KGdPo2 (P63/mmc)

KGdPo2 was derived from KLuPo2 (P63/mmc; itself a constructed crystal) by replacing Lu by Sc, then replacing Sc by Gd.

PBEsol: plane-wave DFT (our DFT code), gave the structure
HSE06: hybrid DFT (our DFT code), relaxed for itself
PBEsol+SOC: plane-wave DFT (VASP), at the PBEsol geometry

Computing times, on virtual CPUs of a shared AMD EPYC server
Method | k-points | One run
PBEsol (our DFT code) | 9×9×2 | 75 s on 4 CPUs
PBEsol+SOC (VASP) | 9×9×2 | not given
r2SCAN (our DFT code) | 9×9×2 | 59 s on 6 CPUs
SCAN+rVV10 (VASP) | 9×9×2 | not given
DD-RSH-CAM (our DFT code) | 5×5×1 | 81 s on 6 CPUs
HSE06 (our DFT code) | 9×9×2 | 6 min on 16 CPUs
One run is the wall time to compute the 8-atom cell from scratch, at fixed geometry with those k-points, plus any analysis of its bands, orbitals and charges, which differs between methods. One run of DD-RSH-CAM (our DFT code) leaves out the run for its permittivity.

Spin-orbit coupling splits the 6p bands of Po by 2 eV or more, so the gaps, masses and densities of states of a method without it are rough. PBEsol: Without U the 4f levels lie too near the Fermi level. HSE06: An open 4f shell can settle in one of several states, which need not be the lowest. PBEsol+SOC: Without U the 4f levels lie too near the Fermi level; the spins' axis needn't be the easy one; such a functional's orbital moments tend to be too small, by 30 to 50% in metallic Fe and Co and several times over in CoO; the orbital moments and any gap depend on which of an open shell's states the run finds, which needn't be the lowest. Bulk KGdPo2 was computed with parallel spins. At its relaxed geometry under PBEsol, the lower of two antiparallel starts ends within 15 meV per magnetic atom, so the true order is left open.

The crystal is hexagonal, P63/mmc (No. 194), with a = 4.551 Å, c = 16.704 Å. Its sites are K 2c (1/3, 2/3, 1/4); Gd 2a (0, 0, 0); Po 4f (2/3, 1/3, 0.1065).

Property | PBEsol | HSE06 | PBEsol+SOC
Band gap (eV) | 0.47 | 1.45 | 0.00
Formation energy (eV/atom) | −1.132 | −1.350 | n/a
Spin moment per atom (μB) | 1.75 | 1.75 | 1.73
Volume per atom (Å³) | 37.45 | 39.08 | n/a

In PBEsol the valence edge is mainly Po p; the conduction edge is mainly Gd f.

At 0 K, PBEsol finds no imaginary vibration at the zone centre.